Relaxed point defects in Ta5Si3 (I4/mcm)

Each is one defect in a periodic cell, named by the atoms that it adds and removes. Nearby atoms may have rearranged, and its site needn't be the most stable one. Unless it was free, the lattice is the bulk crystal's, which may come from another functional.

Ca in place of one Ta atom (CaSi18Ta29), relaxed in r2SCAN:
48
Lattice="0 9.9574 0 -9.9574 0 0 4.9787 -4.9787 7.6413" pbc="T T T"
Ta -2.193 0.735 0
Si -6.483 1.605 0
Ca -9.097 2.242 0
Ta -4.174 2.811 0
Si -1.634 3.341 0
Ta -7.078 4.313 0
Ta -2.772 5.714 0
Si -8.317 6.637 0
Ta -5.738 7.152 0
Ta -0.745 7.78 0
Si -3.318 8.285 0
Ta -7.759 9.188 0
Ta -4.942 -0.037 1.276
Si -0.013 -0.004 1.307
Si -4.952 4.988 1.273
Ta -0.007 5.029 1.282
Ta -5.766 2.795 2.469
Ta -7.178 5.728 2.542
Si -1.666 6.63 2.538
Ta -4.239 7.168 2.536
Si -6.637 8.309 2.516
Ta -2.208 -0.762 2.567
Ta -7.781 0.731 2.561
Si -3.349 1.648 2.554
Ta -0.778 2.168 2.643
Ta -2.778 4.231 2.563
Ta 0.726 7.765 2.562
Si 1.604 3.336 2.672
Ta -5.012 0.015 3.806
Si -0.008 -0.026 3.85
Si -4.986 4.953 3.791
Ta -0.033 4.994 3.835
Ta -5.757 -2.811 4.998
Si -3.375 -1.642 4.969
Ta 2.201 -0.748 5.079
Ta -2.199 0.75 5.099
Si 3.313 1.652 5.103
Ta 0.74 2.19 5.105
Ta -4.253 2.787 5.08
Si -1.659 3.33 5.126
Ta 2.771 4.217 5.074
Ta -2.802 5.71 5.08
Si 1.63 6.627 5.087
Ta -0.788 -2.184 5.172
Si -4.992 4.975 6.334
Si 0.027 0.009 6.368
Ta -4.986 0.05 6.359
Ta 0.037 4.942 6.365

Ca in place of one Si atom (CaSi17Ta30), relaxed in r2SCAN:
48
Lattice="0 9.9574 0 -9.9574 0 0 4.9787 -4.9787 7.6413" pbc="T T T"
Ta -2.16 0.759 0
Si -6.58 1.683 0
Ta -9.203 2.159 0
Ta -4.219 2.818 0
Si -1.655 3.324 0
Ta -7.198 4.147 0
Ta -2.82 5.733 0
Ca -8.169 6.767 0
Ta -5.554 7.242 0
Ta -0.832 7.738 0
Si -3.296 8.356 0
Ta -7.694 9.382 0
Ta -4.96 0.018 1.27
Si 0.017 -0.04 1.277
Ta -0.043 4.935 1.277
Si -5.019 4.996 1.277
Si -6.652 8.284 2.419
Ta -2.18 -0.756 2.538
Si -3.339 1.64 2.545
Ta -0.754 2.172 2.538
Ta -5.734 2.799 2.538
Si 1.638 3.319 2.543
Ta -2.807 4.225 2.538
Si -1.66 6.617 2.543
Ta -7.773 0.756 2.577
Ta -7.173 5.683 2.644
Ta -4.223 7.163 2.577
Ta 0.704 7.763 2.644
Ta -4.991 -0.012 3.821
Si 0.001 0.001 3.821
Si -4.978 4.98 3.821
Ta -0.012 4.966 3.82
Ta -2.195 0.704 4.997
Ta -4.275 2.784 4.997
Ta -5.732 -2.807 5.103
Ta -0.756 -2.18 5.104
Si -3.34 -1.66 5.098
Ta 2.172 -0.754 5.103
Si 3.319 1.638 5.098
Ta 0.756 2.184 5.065
Ta 2.799 4.223 5.104
Ta -2.794 5.735 5.065
Si 1.64 6.618 5.096
Si -1.673 3.306 5.223
Ta -5.022 -0.043 6.364
Si -0.04 0.017 6.365
Si -4.962 4.939 6.365
Ta 0.018 4.997 6.371

Pd in place of one Ta atom (PdSi18Ta29), relaxed in r2SCAN:
48
Lattice="0 9.9574 0 -9.9574 0 0 4.9787 -4.9787 7.6413" pbc="T T T"
Ta -2.188 0.731 0.002
Si -6.627 1.634 0.002
Pd -9.275 2.224 0.002
Ta -4.185 2.798 0.002
Si -1.614 3.317 0.002
Ta -7.161 4.22 0.002
Ta -2.774 5.714 0.002
Si -8.311 6.615 0.002
Ta -5.743 7.157 0.002
Ta -0.73 7.782 0.002
Si -3.322 8.299 0.002
Ta -7.771 9.173 0.002
Ta -4.961 0.004 1.271
Si 0.013 0.028 1.277
Si -4.973 4.977 1.259
Ta 0.008 4.979 1.282
Ta -2.177 -0.754 2.545
Ta -7.773 0.775 2.525
Ta -5.724 2.789 2.501
Ta -2.77 4.224 2.541
Ta -7.168 5.727 2.532
Si -1.652 6.629 2.528
Ta -4.238 7.179 2.525
Si -6.637 -1.631 2.551
Si -3.314 1.642 2.574
Ta -0.724 2.214 2.586
Ta 0.737 7.762 2.556
Si 1.67 3.341 2.7
Ta -4.989 0.017 3.816
Si 0.01 -0.005 3.834
Si -4.969 4.974 3.811
Ta -0.01 4.995 3.829
Si -3.309 -1.638 4.944
Ta -5.702 -2.765 5.059
Ta -0.746 -2.19 5.145
Ta 2.209 -0.755 5.104
Ta -2.19 0.748 5.112
Si 3.326 1.649 5.117
Ta 0.74 2.201 5.12
Ta -4.242 2.784 5.088
Si -1.658 3.348 5.093
Ta 2.801 4.224 5.1
Ta -2.794 5.754 5.12
Si 1.665 6.62 5.071
Ta -4.971 0 6.363
Si 0.006 -0.002 6.386
Si -4.965 5.007 6.368
Ta 0.018 4.982 6.374

Pd in place of one Si atom (PdSi17Ta30), relaxed in r2SCAN:
48
Lattice="0 9.9574 0 -9.9574 0 0 4.9787 -4.9787 7.6413" pbc="T T T"
Ta -2.186 0.744 0.002
Si -6.612 1.637 0.002
Ta -9.199 2.183 0.002
Ta -4.232 2.791 0.002
Si -1.649 3.327 0.001
Ta -7.136 4.17 0.001
Ta -2.793 5.735 0.002
Pd -8.277 6.657 0.003
Ta -5.69 7.183 0.002
Ta -0.807 7.799 0.001
Si -3.339 8.322 0.002
Ta -7.752 9.244 0.002
Ta -4.971 0.006 1.278
Si 0.006 -0.003 1.279
Si -4.979 4.982 1.279
Ta -0.012 4.965 1.267
Si -6.616 -1.64 2.534
Ta -0.744 2.188 2.546
Si -8.302 3.335 2.538
Ta -2.788 4.232 2.545
Si -1.641 6.632 2.54
Ta -2.18 -0.746 2.564
Ta -7.763 0.753 2.565
Si -3.331 1.645 2.563
Ta -5.722 2.796 2.564
Ta -7.152 5.727 2.562
Ta -4.224 7.17 2.564
Ta 0.751 7.781 2.561
Ta -4.974 0.002 3.842
Si 0.007 0.005 3.822
Si -4.971 4.983 3.823
Ta 0.005 4.982 3.804
Ta -5.723 -2.791 5.098
Ta -0.744 -2.183 5.082
Si -3.324 -1.643 5.107
Ta 2.191 -0.747 5.099
Ta -2.173 0.749 5.084
Si -6.619 1.653 5.106
Ta 0.755 2.192 5.081
Ta -4.227 2.803 5.085
Si -1.637 3.339 5.111
Ta 2.798 4.233 5.082
Ta -2.784 5.731 5.08
Si 1.648 6.624 5.083
Ta -4.989 -0.013 6.379
Si 0 0.003 6.366
Si -4.973 4.976 6.366
Ta 0.008 4.984 6.367

Mo in place of one Ta atom (MoSi18Ta29), relaxed in r2SCAN:
48
Lattice="0 9.9574 0 -9.9574 0 0 4.9787 -4.9787 7.6413" pbc="T T T"
Ta -2.182 0.756 0.004
Ta -4.221 2.794 0.003
Si -1.635 3.341 0.022
Si -8.312 6.622 0.023
Ta -5.726 7.169 0.003
Ta -7.765 9.207 0.004
Ta -4.974 0.003 1.275
Si 0.005 0.003 1.275
Si -4.973 4.982 1.275
Mo 0.005 4.982 1.275
Ta -2.182 -0.75 2.547
Ta -7.765 0.756 2.547
Ta -5.726 2.794 2.547
Si 1.646 3.341 2.528
Si -1.635 6.622 2.528
Ta -4.221 7.169 2.548
Si -6.618 -1.641 2.555
Si -3.329 1.647 2.555
Ta -0.746 2.198 2.554
Ta -2.778 4.23 2.554
Ta -7.168 5.733 2.554
Ta 0.756 7.765 2.554
Ta -4.974 0.003 3.831
Si 0.005 0.003 3.822
Si -4.973 4.981 3.822
Ta 0.005 4.982 3.792
Ta -5.723 -2.785 5.098
Ta -0.745 -2.188 5.095
Si -3.33 -1.64 5.105
Ta 2.196 -0.747 5.098
Ta -2.186 0.753 5.098
Si -6.617 1.646 5.105
Ta 0.755 2.194 5.095
Ta -4.224 2.791 5.098
Si -1.638 3.338 5.088
Ta 2.793 4.232 5.095
Ta -2.783 5.731 5.094
Si 1.648 6.625 5.087
Ta -4.973 0.003 6.4
Si 0.005 0.003 6.371
Si -4.974 4.982 6.371
Ta 0.005 4.982 6.361
Si -1.639 -3.331 7.637
Ta -4.222 -2.781 7.638
Ta -2.19 -0.748 7.638
Ta 2.2 0.754 7.638
Ta 4.233 2.787 7.638
Si 1.65 3.337 7.637

Mo in place of one Si atom (MoSi17Ta30), relaxed in r2SCAN:
48
Lattice="0 9.9574 0 -9.9574 0 0 4.9787 -4.9787 7.6413" pbc="T T T"
Ta -4.222 2.798 0.023
Ta -7.157 4.23 0.022
Ta -2.79 5.733 0.022
Ta -5.725 7.165 0.022
Ta -4.973 0.003 1.275
Mo 0.005 0.003 1.276
Si -4.974 4.982 1.275
Ta 0.005 4.982 1.275
Ta -5.725 2.798 2.529
Ta -2.79 4.23 2.529
Ta -7.157 5.733 2.528
Ta -4.222 7.165 2.529
Si -6.611 -1.63 2.556
Ta -2.2 -0.763 2.608
Ta -7.747 0.769 2.608
Si -3.336 1.636 2.557
Ta -0.761 2.208 2.608
Si 1.638 3.344 2.556
Si -1.628 6.619 2.557
Ta 0.771 7.756 2.608
Ta -4.973 0.003 3.825
Si -4.974 4.982 3.799
Ta 0.005 4.982 3.825
Si 0.005 0.003 3.855
Ta -5.729 -2.783 5.048
Ta -4.218 2.789 5.048
Ta 2.791 4.226 5.048
Ta -2.781 5.737 5.048
Ta -0.75 -2.19 5.144
Si -3.336 -1.634 5.096
Ta 2.198 -0.752 5.144
Ta -2.187 0.759 5.144
Si -6.611 1.64 5.096
Ta 0.761 2.195 5.144
Si -1.632 3.344 5.096
Si 1.643 6.619 5.096
Si -4.973 4.981 6.337
Ta -4.973 0.003 6.367
Si 0.005 0.003 6.393
Ta 0.005 4.982 6.367
Ta 2.779 -4.21 7.584
Si -1.632 -3.343 7.636
Ta -4.208 -2.771 7.584
Si 3.351 -1.634 7.635
Si -3.341 1.64 7.635
Ta 4.218 2.777 7.584
Si 1.642 3.349 7.635
Ta -2.769 4.215 7.584

V in place of one Ta atom (Si18Ta29V), relaxed in r2SCAN:
48
Lattice="0 9.9574 0 -9.9574 0 0 4.9787 -4.9787 7.6413" pbc="T T T"
Si -1.625 3.354 0.066
Si -8.333 6.603 0.066
Ta -4.979 0 1.274
Si 0 0 1.274
Si -4.979 4.979 1.274
V 0 4.979 1.274
Ta -2.189 -0.754 2.549
Ta -7.768 0.754 2.549
Ta -0.753 2.193 2.548
Ta -5.733 2.789 2.549
Si -8.333 3.354 2.481
Ta -2.785 4.226 2.548
Ta -7.172 5.732 2.548
Si -1.625 6.603 2.481
Ta -4.225 7.168 2.549
Ta 0.753 7.764 2.548
Si -6.619 -1.64 2.558
Si -3.338 1.64 2.558
Ta -4.979 0 3.846
Si 0 0 3.821
Si -4.979 4.979 3.821
Ta 0 4.979 3.752
Ta -5.731 -2.789 5.101
Ta -0.752 -2.189 5.088
Si -3.34 -1.639 5.116
Ta 2.189 -0.752 5.101
Ta -2.189 0.752 5.101
Si -6.618 1.639 5.116
Ta 0.752 2.189 5.088
Ta -4.226 2.789 5.101
Si -1.639 3.34 5.072
Ta 2.789 4.226 5.088
Ta -2.789 5.731 5.088
Si 1.639 6.618 5.072
Ta 0 4.979 6.343
Ta -4.979 0 6.436
Si 0 0 6.368
Si -4.979 4.979 6.368
Ta 2.789 -4.225 7.639
Si -1.64 -3.338 7.631
Ta -4.226 -2.785 7.64
Ta 0.754 -2.189 7.639
Ta -2.193 -0.753 7.64
Ta 2.193 0.753 7.64
Ta -0.754 2.189 7.639
Ta 4.226 2.785 7.64
Si 1.64 3.338 7.631
Ta -2.789 4.225 7.639

V in place of one Si atom (Si17Ta30V), relaxed in r2SCAN:
48
Lattice="0 9.9574 0 -9.9574 0 0 4.9787 -4.9787 7.6413" pbc="T T T"
Ta -4.222 2.798 0.02
Ta -7.157 4.23 0.02
Ta -2.79 5.733 0.02
Ta -5.725 7.165 0.02
Ta -4.973 0.003 1.275
V 0.005 0.003 1.275
Si -4.974 4.982 1.275
Ta 0.005 4.982 1.275
Ta -5.725 2.798 2.531
Ta -2.79 4.23 2.531
Ta -7.157 5.733 2.531
Ta -4.222 7.165 2.531
Si -6.615 -1.628 2.554
Ta -2.178 -0.757 2.586
Ta -7.769 0.763 2.587
Si -3.332 1.634 2.554
Ta -0.755 2.186 2.586
Si 1.636 3.34 2.554
Si -1.626 6.623 2.554
Ta 0.765 7.777 2.587
Ta -4.973 0.003 3.825
Si 0.005 0.003 3.816
Si -4.974 4.982 3.806
Ta 0.005 4.982 3.825
Ta -5.727 -2.786 5.056
Ta -0.748 -2.187 5.136
Si -3.334 -1.636 5.096
Ta 2.195 -0.75 5.136
Ta -2.184 0.756 5.136
Si -6.613 1.642 5.096
Ta 0.759 2.192 5.136
Ta -4.22 2.792 5.056
Si -1.634 3.342 5.096
Ta 2.794 4.228 5.056
Ta -2.784 5.735 5.056
Si 1.644 6.621 5.096
Ta -4.973 0.003 6.367
Si 0.005 0.003 6.386
Si -4.973 4.982 6.376
Ta 0.005 4.982 6.367
Ta 2.801 -4.216 7.606
Si -1.637 -3.345 7.638
Ta -4.214 -2.793 7.605
Si 3.353 -1.639 7.638
Si -3.343 1.645 7.638
Ta 4.224 2.799 7.606
Si 1.647 3.35 7.638
Ta -2.791 4.222 7.606
